Relaxed structures: P63/mmc WSe2(0001) on P63/mmc BaAgSb(0001)

9 cells of WSe2(0001) on 4 of BaAgSb(0001), with [1-210] along [11-20]; the film is strained by −2.1% and −2.1% in the plane and +1.4% along its normal. The learned potential PET-MAD placed the film on the substrate, for up to three pairs of terminations. DFT then relaxed up to 6 Å on each side of the interface, with the rest of the substrate held and the rest of the film rigid, and the same atoms of each slab alone.

The interface (20 Ag, 20 Ba, 20 Sb, 72 Se and 36 W atoms), relaxed in r2SCAN+rVV10:
168
Lattice="-9.6881 0 0 4.8441 -8.3902 0 0 0 64" pbc="T T F"
Ba 2.304 -4.26 7.711
Ba -0.118 -0.065 7.711
Ag -2.358 -6.955 9.538
Sb -4.843 -5.591 9.498
Ag -4.78 -2.76 9.538
Sb -7.264 -1.396 9.498
Sb 0.01 -5.586 9.737
Sb -2.412 -1.391 9.737
Ag 2.377 -7.018 9.778
Ag -0.045 -2.823 9.778
Ba -2.451 -4.209 11.904
Ba -4.873 -0.013 11.904
Ba -4.822 -8.376 11.958
Ba -7.244 -4.181 11.958
Sb -2.422 -6.992 14.245
Sb 2.422 -6.992 14.245
Ag -4.844 -5.593 14.245
Ag 0 -5.593 14.245
Sb -4.844 -2.797 14.245
Sb 0 -2.797 14.245
Ag -7.266 -1.398 14.245
Ag -2.422 -1.398 14.245
Ba -2.422 -4.195 16.547
Ba 2.422 -4.195 16.547
Ba -4.844 0 16.547
Ba 0 0 16.547
Ag -2.422 -6.992 18.849
Ag 2.422 -6.992 18.849
Sb -4.844 -5.593 18.849
Sb 0 -5.593 18.849
Ag -4.844 -2.797 18.849
Ag 0 -2.797 18.849
Sb -7.266 -1.398 18.849
Sb -2.422 -1.398 18.849
Ba -2.422 -4.195 21.151
Ba 2.422 -4.195 21.151
Ba -4.844 0 21.151
Ba 0 0 21.151
Sb -2.422 -6.992 23.453
Sb 2.422 -6.992 23.453
Ag -4.844 -5.593 23.453
Ag 0 -5.593 23.453
Sb -4.844 -2.797 23.453
Sb 0 -2.797 23.453
Ag -7.266 -1.398 23.453
Ag -2.422 -1.398 23.453
Ba -2.403 -4.198 25.747
Ba -4.819 0.001 25.743
Ba 2.416 -4.23 25.819
Ba -0.023 0 25.819
Sb -7.266 -1.42 27.944
Ag -2.458 -7.017 27.995
Ag -4.879 -2.828 27.993
Sb -4.818 -5.602 28.069
Sb 0.033 -5.615 28.112
Ag 0.035 -2.773 28.114
Sb -2.403 -1.391 28.108
Ag 2.467 -6.962 28.21
Ba -2.384 -4.189 30.059
Ba -4.983 -0.1 30.056
Se -2.039 -7.764 32.901
Se 1.233 -7.757 32.941
Se 4.429 -7.775 32.896
Se -0.407 -4.978 32.9
Se 2.814 -4.977 32.895
Se -5.255 -2.19 32.897
Se -2.024 -2.172 32.904
Se 1.2 -2.181 32.897
Se -3.668 -4.992 32.953
W -5.285 -5.925 34.61
W -2.012 -5.911 34.609
W 1.203 -5.886 34.608
W -6.871 -3.116 34.593
W -3.639 -3.096 34.607
W -0.417 -3.118 34.6
W -8.491 -0.313 34.595
W -5.262 -0.318 34.595
W -2.006 -0.325 34.609
Se -2.026 -7.777 36.294
Se 1.204 -7.772 36.29
Se 4.436 -7.78 36.309
Se -3.648 -4.978 36.292
Se -0.413 -4.972 36.309
Se 2.812 -4.968 36.308
Se -5.259 -2.176 36.294
Se -2.024 -2.183 36.307
Se 1.202 -2.181 36.289
Se -5.255 -5.911 39.534
Se -2.025 -5.911 39.534
Se 1.204 -5.911 39.534
Se -6.869 -3.115 39.534
Se -3.64 -3.115 39.534
Se -0.41 -3.115 39.534
Se -8.484 -0.318 39.534
Se -5.255 -0.318 39.534
Se -2.025 -0.318 39.534
W -2.025 -7.776 41.226
W 1.204 -7.776 41.226
W 4.434 -7.776 41.226
W -3.64 -4.979 41.226
W -0.411 -4.979 41.226
W 2.819 -4.979 41.226
W -5.255 -2.182 41.226
W -2.025 -2.182 41.226
W 1.204 -2.182 41.226
Se -5.255 -5.911 42.918
Se -2.026 -5.911 42.918
Se 1.203 -5.911 42.918
Se -6.87 -3.114 42.918
Se -3.641 -3.114 42.918
Se -0.411 -3.114 42.918
Se -8.485 -0.318 42.918
Se -5.255 -0.318 42.918
Se -2.026 -0.318 42.918
Se -2.022 -7.784 46.171
Se 1.208 -7.784 46.171
Se 4.437 -7.784 46.171
Se -3.637 -4.987 46.171
Se -0.407 -4.987 46.171
Se 2.822 -4.987 46.171
Se -5.251 -2.19 46.171
Se -2.022 -2.19 46.171
Se 1.207 -2.19 46.171
W -5.252 -5.92 47.861
W -2.022 -5.92 47.861
W 1.207 -5.92 47.861
W -6.866 -3.123 47.861
W -3.637 -3.123 47.861
W -0.407 -3.123 47.861
W -8.481 -0.326 47.861
W -5.252 -0.326 47.861
W -2.022 -0.326 47.861
Se -2.021 -7.783 49.552
Se 1.208 -7.783 49.552
Se 4.438 -7.783 49.552
Se -3.636 -4.986 49.552
Se -0.406 -4.986 49.552
Se 2.823 -4.986 49.552
Se -5.251 -2.19 49.552
Se -2.021 -2.19 49.552
Se 1.208 -2.19 49.552
Se -5.248 -5.918 52.87
Se -2.019 -5.918 52.87
Se 1.211 -5.918 52.87
Se -6.863 -3.121 52.87
Se -3.633 -3.121 52.87
Se -0.404 -3.121 52.87
Se -8.477 -0.324 52.87
Se -5.248 -0.324 52.87
Se -2.019 -0.324 52.87
W -2.019 -7.782 54.558
W 1.21 -7.782 54.558
W 4.439 -7.782 54.558
W -3.634 -4.985 54.558
W -0.405 -4.985 54.558
W 2.825 -4.985 54.558
W -5.249 -2.188 54.558
W -2.019 -2.188 54.558
W 1.21 -2.188 54.558
Se -5.248 -5.916 56.25
Se -2.019 -5.916 56.25
Se 1.211 -5.916 56.25
Se -6.863 -3.119 56.25
Se -3.633 -3.119 56.25
Se -0.404 -3.119 56.25
Se -8.477 -0.322 56.25
Se -5.248 -0.322 56.25
Se -2.019 -0.322 56.25

The strained slab of P63/mmc WSe2(0001) alone (72 Se and 36 W atoms), relaxed in r2SCAN+rVV10:
108
Lattice="-9.6881 0 0 4.8441 -8.3902 0 0 0 38.4" pbc="T T F"
Se -2.019 -7.78 7.507
Se 1.211 -7.78 7.507
Se 4.44 -7.781 7.507
Se -3.633 -4.984 7.508
Se -0.404 -4.984 7.507
Se 2.825 -4.984 7.508
Se -5.248 -2.187 7.507
Se -2.019 -2.187 7.507
Se 1.211 -2.187 7.508
W -5.248 -5.916 9.198
W -2.018 -5.916 9.198
W 1.211 -5.916 9.198
W -6.862 -3.119 9.198
W -3.633 -3.119 9.198
W -0.404 -3.119 9.198
W -8.477 -0.323 9.198
W -5.248 -0.323 9.198
W -2.018 -0.323 9.198
Se -2.019 -7.781 10.89
Se 1.211 -7.781 10.89
Se 4.44 -7.781 10.89
Se -3.633 -4.984 10.89
Se -0.404 -4.984 10.89
Se 2.825 -4.984 10.89
Se -5.248 -2.187 10.89
Se -2.019 -2.187 10.89
Se 1.211 -2.187 10.89
Se -5.25 -5.921 14.19
Se -2.021 -5.921 14.19
Se 1.208 -5.921 14.19
Se -6.865 -3.124 14.19
Se -3.636 -3.124 14.19
Se -0.406 -3.124 14.19
Se -8.48 -0.328 14.19
Se -5.25 -0.328 14.19
Se -2.021 -0.328 14.19
W -2.021 -7.785 15.883
W 1.208 -7.785 15.883
W 4.438 -7.785 15.883
W -3.636 -4.989 15.883
W -0.406 -4.989 15.883
W 2.823 -4.989 15.883
W -5.25 -2.192 15.883
W -2.021 -2.192 15.883
W 1.208 -2.192 15.883
Se -5.251 -5.921 17.574
Se -2.022 -5.921 17.574
Se 1.208 -5.921 17.574
Se -6.866 -3.124 17.574
Se -3.636 -3.124 17.574
Se -0.407 -3.124 17.574
Se -8.48 -0.328 17.574
Se -5.251 -0.328 17.574
Se -2.022 -0.328 17.574
Se -2.018 -7.793 20.827
Se 1.212 -7.793 20.827
Se 4.441 -7.793 20.827
Se -3.632 -4.997 20.827
Se -0.403 -4.997 20.827
Se 2.826 -4.997 20.827
Se -5.247 -2.2 20.827
Se -2.018 -2.2 20.827
Se 1.212 -2.2 20.827
W -5.247 -5.929 22.518
W -2.018 -5.929 22.518
W 1.212 -5.929 22.518
W -6.862 -3.133 22.518
W -3.633 -3.133 22.518
W -0.403 -3.133 22.518
W -8.477 -0.336 22.518
W -5.247 -0.336 22.518
W -2.018 -0.336 22.518
Se -2.017 -7.793 24.208
Se 1.213 -7.793 24.208
Se 4.442 -7.793 24.208
Se -3.631 -4.996 24.208
Se -0.402 -4.996 24.208
Se 2.827 -4.996 24.208
Se -5.246 -2.2 24.208
Se -2.017 -2.2 24.208
Se 1.213 -2.2 24.208
Se -5.244 -5.928 27.526
Se -2.014 -5.928 27.526
Se 1.215 -5.928 27.526
Se -6.859 -3.131 27.526
Se -3.629 -3.131 27.526
Se -0.4 -3.131 27.526
Se -8.473 -0.334 27.526
Se -5.244 -0.334 27.526
Se -2.014 -0.334 27.526
W -2.015 -7.792 29.215
W 1.214 -7.792 29.215
W 4.444 -7.792 29.215
W -3.63 -4.995 29.215
W -0.401 -4.995 29.215
W 2.829 -4.995 29.215
W -5.245 -2.198 29.215
W -2.015 -2.198 29.215
W 1.214 -2.198 29.215
Se -5.244 -5.926 30.906
Se -2.014 -5.926 30.906
Se 1.215 -5.926 30.906
Se -6.859 -3.129 30.906
Se -3.629 -3.129 30.906
Se -0.4 -3.129 30.906
Se -8.473 -0.332 30.906
Se -5.244 -0.332 30.906
Se -2.014 -0.332 30.906
